Relaxed structures: Fm-3m Al(111) on Pna21 CdP2(110)

17 cells of Al(111) on 2 of CdP2(110), with [3-41] along [001]; the film is strained by +4.1% and −3.7% in the plane and +0.2% along its normal. The learned potential PET-MAD placed the film on the substrate, for up to three pairs of terminations. DFT then relaxed up to 6 Å on each side of the interface, with the rest of the substrate held and the rest of the film rigid, and the same atoms of each slab alone.

The interface (Al102Cd32P64), relaxed in r2SCAN+rVV10:
198
Lattice="-10.3401 0 0 -5.1701 -11.2949 0 0 0 44.8" pbc="T T F"
P -9.364 -7.501 7.028
P -4.194 -7.501 7.028
Cd -10.405 -5.302 7.003
Cd -5.235 -5.302 7.003
P -7.119 -1.714 6.963
P -1.949 -1.714 6.963
P -11.201 -8.751 7.237
P -6.031 -8.751 7.237
Cd -10.543 -11.141 7.487
Cd -5.373 -11.141 7.487
P -11.287 -3.29 8.037
P -6.117 -3.29 8.037
P -8.546 -1.048 8.537
P -3.376 -1.048 8.537
P -8.523 -7.077 9.023
P -3.353 -7.077 9.023
P -12.051 -8.532 9.218
P -6.881 -8.532 9.218
P -9.587 -2.748 9.36
P -4.417 -2.748 9.36
Cd -7.846 -4.659 9.46
Cd -2.676 -4.659 9.46
Cd -12.906 -10.723 10.337
Cd -7.736 -10.723 10.337
Cd -10.298 -7.583 10.842
Cd -5.128 -7.583 10.842
Cd -10.337 -2.466 11.803
Cd -5.167 -2.466 11.803
P -14.738 -9.841 11.925
P -9.568 -9.841 11.925
P -12.153 -4.303 11.866
P -6.983 -4.303 11.866
P -5.965 -0.077 12.126
P -0.795 -0.077 12.126
P -11.135 -6.028 12.684
P -5.965 -6.028 12.684
P -8.55 -3.642 13.26
P -3.38 -3.642 13.26
P -13.72 -9.593 13.818
P -8.55 -9.593 13.818
P -12.153 -11.124 14.019
P -6.983 -11.124 14.019
Cd -12.922 -7.204 14.142
Cd -7.752 -7.204 14.142
P -9.568 -5.367 14.079
P -4.398 -5.367 14.079
Cd -7.752 -2.074 15.092
Cd -2.582 -2.074 15.092
Cd -10.337 -10.18 15.596
Cd -5.167 -10.18 15.596
Cd -10.337 -5.05 16.547
Cd -5.167 -5.05 16.547
P -12.153 -6.887 16.61
P -6.983 -6.887 16.61
P -9.568 -1.131 16.669
P -4.398 -1.131 16.669
P -11.135 -2.661 16.87
P -5.965 -2.661 16.87
P -11.135 -8.612 17.428
P -5.965 -8.612 17.428
P -8.55 -6.226 18.005
P -3.38 -6.226 18.005
P -8.55 -0.882 18.562
P -3.38 -0.882 18.562
P -9.568 -7.951 18.823
P -4.398 -7.951 18.823
P -6.983 -2.413 18.763
P -1.813 -2.413 18.763
Cd -12.922 -9.788 18.886
Cd -7.752 -9.788 18.886
Cd -7.654 -4.687 19.827
Cd -2.633 -4.639 19.849
Cd -5.139 -1.542 20.355
Cd -10.347 -1.428 20.351
P -12.137 -9.549 21.308
Cd -10.352 -7.694 21.26
Cd -5.266 -7.623 21.262
P -9.512 -3.69 21.29
P -7.01 -9.528 21.369
P -11.048 -5.25 21.464
P -4.357 -3.738 21.571
P -5.97 -5.23 21.725
P -6.042 -0.013 22.171
P -5.885 -11.155 22.259
P -13.717 -8.764 22.609
P -8.66 -8.986 22.711
P -8.673 -3.409 23.269
P -11.895 -4.947 23.438
P -3.256 -3.539 23.461
P -9.586 -10.753 23.567
P -7.103 -4.963 23.583
P -14.687 -10.39 23.672
Cd -7.745 -1.061 23.783
Cd -2.333 -1.127 23.782
Cd -12.7 -7.227 24.289
Cd -8.373 -7.059 24.261
Al -10.453 -3.714 24.998
Al -10.195 -10.759 26.006
Al -6.299 -4.828 26.034
Al -3.633 -4.135 26.008
Al -4.765 -9.647 26.07
Al -10.593 -1.148 26.295
Al -7.438 -10.242 26.397
Al -12.307 -8.831 26.449
Al -4.214 -6.82 26.39
Al -5.696 -2.15 26.356
Al -7.753 -0.172 26.439
Al -9.641 -8.16 26.453
Al -6.78 -7.61 26.489
Al -11.775 -5.862 26.516
Al -9.044 -5.487 26.502
Al -8.333 -2.862 26.476
Al -3.037 -1.535 26.488
Al -5.078 -3.769 28.63
Al -2.335 -3.149 28.596
Al -14.569 -11.054 28.653
Al -11.765 -10.385 28.706
Al -9.054 -9.758 28.683
Al -6.32 -9.108 28.724
Al -13.95 -8.419 28.671
Al -11.215 -7.698 28.709
Al -8.467 -7.092 28.721
Al -5.744 -6.403 28.702
Al -3.041 -5.745 28.7
Al -7.795 -4.425 28.703
Al -9.983 -2.429 28.706
Al -7.226 -1.745 28.708
Al -4.536 -1.081 28.716
Al -1.768 -0.481 28.674
Al -10.569 -5.038 28.773
Al -8.528 -11.245 30.984
Al -5.791 -10.58 30.984
Al -13.394 -9.916 30.984
Al -10.656 -9.252 30.984
Al -7.919 -8.587 30.984
Al -5.182 -7.923 30.984
Al -12.785 -7.258 30.984
Al -10.048 -6.594 30.984
Al -7.311 -5.929 30.984
Al -4.574 -5.265 30.984
Al -12.177 -4.601 30.984
Al -9.44 -3.936 30.984
Al -6.703 -3.272 30.984
Al -3.966 -2.607 30.984
Al -1.229 -1.943 30.984
Al -8.832 -1.279 30.984
Al -6.095 -0.614 30.984
Al -10.15 -10.802 33.286
Al -7.413 -10.137 33.286
Al -4.676 -9.473 33.286
Al -12.278 -8.809 33.286
Al -9.541 -8.144 33.286
Al -6.804 -7.48 33.286
Al -4.067 -6.815 33.286
Al -11.67 -6.151 33.286
Al -8.933 -5.487 33.286
Al -6.196 -4.822 33.286
Al -3.459 -4.158 33.286
Al -11.062 -3.493 33.286
Al -8.325 -2.829 33.286
Al -5.588 -2.164 33.286
Al -2.851 -1.5 33.286
Al -10.454 -0.836 33.286
Al -7.717 -0.171 33.286
Al -14.457 -11.007 35.577
Al -11.72 -10.342 35.577
Al -8.983 -9.678 35.577
Al -6.246 -9.014 35.577
Al -13.849 -8.349 35.577
Al -11.112 -7.685 35.577
Al -8.375 -7.02 35.577
Al -5.638 -6.356 35.577
Al -2.9 -5.692 35.577
Al -10.504 -5.027 35.577
Al -7.766 -4.363 35.577
Al -5.029 -3.698 35.577
Al -2.292 -3.034 35.577
Al -9.895 -2.37 35.577
Al -7.158 -1.705 35.577
Al -4.421 -1.041 35.577
Al -1.684 -0.376 35.577
Al -8.449 -11.23 37.895
Al -5.712 -10.566 37.895
Al -13.315 -9.901 37.895
Al -10.578 -9.237 37.895
Al -7.841 -8.573 37.895
Al -5.104 -7.908 37.895
Al -12.707 -7.244 37.895
Al -9.97 -6.579 37.895
Al -7.233 -5.915 37.895
Al -4.496 -5.251 37.895
Al -12.099 -4.586 37.895
Al -9.362 -3.922 37.895
Al -6.625 -3.257 37.895
Al -3.887 -2.593 37.895
Al -1.15 -1.929 37.895
Al -8.753 -1.264 37.895
Al -6.016 -0.6 37.895

The strained slab of Fm-3m Al(111) alone (Al102), relaxed in r2SCAN+rVV10:
102
Lattice="-10.3401 0 0 -5.1701 -11.2949 0 0 0 25.6" pbc="T T F"
Al -10.22 -10.858 7.043
Al -7.485 -10.191 7.04
Al -4.746 -9.528 7.04
Al -12.349 -8.861 7.042
Al -9.611 -8.201 7.042
Al -6.874 -7.534 7.042
Al -4.136 -6.869 7.043
Al -11.74 -6.205 7.042
Al -9.001 -5.541 7.043
Al -6.261 -4.878 7.04
Al -3.523 -4.212 7.04
Al -11.127 -3.547 7.042
Al -8.39 -2.884 7.042
Al -5.653 -2.221 7.042
Al -2.917 -1.554 7.042
Al -10.519 -0.889 7.041
Al -7.78 -0.225 7.04
Al -14.533 -11.076 9.357
Al -11.798 -10.411 9.359
Al -9.061 -9.747 9.36
Al -6.324 -9.081 9.36
Al -13.927 -8.418 9.359
Al -11.19 -7.753 9.359
Al -8.453 -7.088 9.359
Al -5.715 -6.425 9.36
Al -2.978 -5.758 9.359
Al -10.58 -5.096 9.359
Al -7.844 -4.433 9.358
Al -5.105 -3.768 9.359
Al -2.369 -3.102 9.359
Al -9.972 -2.438 9.359
Al -7.235 -1.774 9.358
Al -4.499 -1.11 9.359
Al -1.761 -0.445 9.359
Al -8.509 -11.282 11.65
Al -5.772 -10.617 11.65
Al -13.375 -9.953 11.65
Al -10.637 -9.288 11.65
Al -7.9 -8.624 11.65
Al -5.163 -7.96 11.65
Al -12.766 -7.295 11.65
Al -10.029 -6.631 11.65
Al -7.292 -5.966 11.65
Al -4.555 -5.302 11.65
Al -12.158 -4.638 11.65
Al -9.421 -3.973 11.65
Al -6.684 -3.309 11.65
Al -3.947 -2.644 11.65
Al -1.21 -1.98 11.65
Al -8.813 -1.315 11.65
Al -6.076 -0.651 11.65
Al -10.131 -10.839 13.951
Al -7.394 -10.174 13.951
Al -4.657 -9.51 13.951
Al -12.259 -8.845 13.951
Al -9.522 -8.181 13.951
Al -6.785 -7.517 13.951
Al -4.048 -6.852 13.951
Al -11.651 -6.188 13.951
Al -8.914 -5.523 13.951
Al -6.177 -4.859 13.951
Al -3.44 -4.195 13.951
Al -11.043 -3.53 13.951
Al -8.306 -2.866 13.951
Al -5.569 -2.201 13.951
Al -2.832 -1.537 13.951
Al -10.435 -0.872 13.951
Al -7.698 -0.208 13.951
Al -14.438 -11.044 16.242
Al -11.701 -10.379 16.242
Al -8.964 -9.715 16.242
Al -6.227 -9.051 16.242
Al -13.83 -8.386 16.242
Al -11.093 -7.722 16.242
Al -8.356 -7.057 16.242
Al -5.619 -6.393 16.242
Al -2.881 -5.729 16.242
Al -10.485 -5.064 16.242
Al -7.747 -4.4 16.242
Al -5.01 -3.735 16.242
Al -2.273 -3.071 16.242
Al -9.876 -2.406 16.242
Al -7.139 -1.742 16.242
Al -4.402 -1.078 16.242
Al -1.665 -0.413 16.242
Al -8.43 -11.267 18.56
Al -5.693 -10.603 18.56
Al -13.296 -9.938 18.56
Al -10.559 -9.274 18.56
Al -7.822 -8.61 18.56
Al -5.085 -7.945 18.56
Al -12.688 -7.281 18.56
Al -9.951 -6.616 18.56
Al -7.214 -5.952 18.56
Al -4.477 -5.287 18.56
Al -12.08 -4.623 18.56
Al -9.343 -3.959 18.56
Al -6.606 -3.294 18.56
Al -3.868 -2.63 18.56
Al -1.131 -1.965 18.56
Al -8.734 -1.301 18.56
Al -5.997 -0.637 18.56
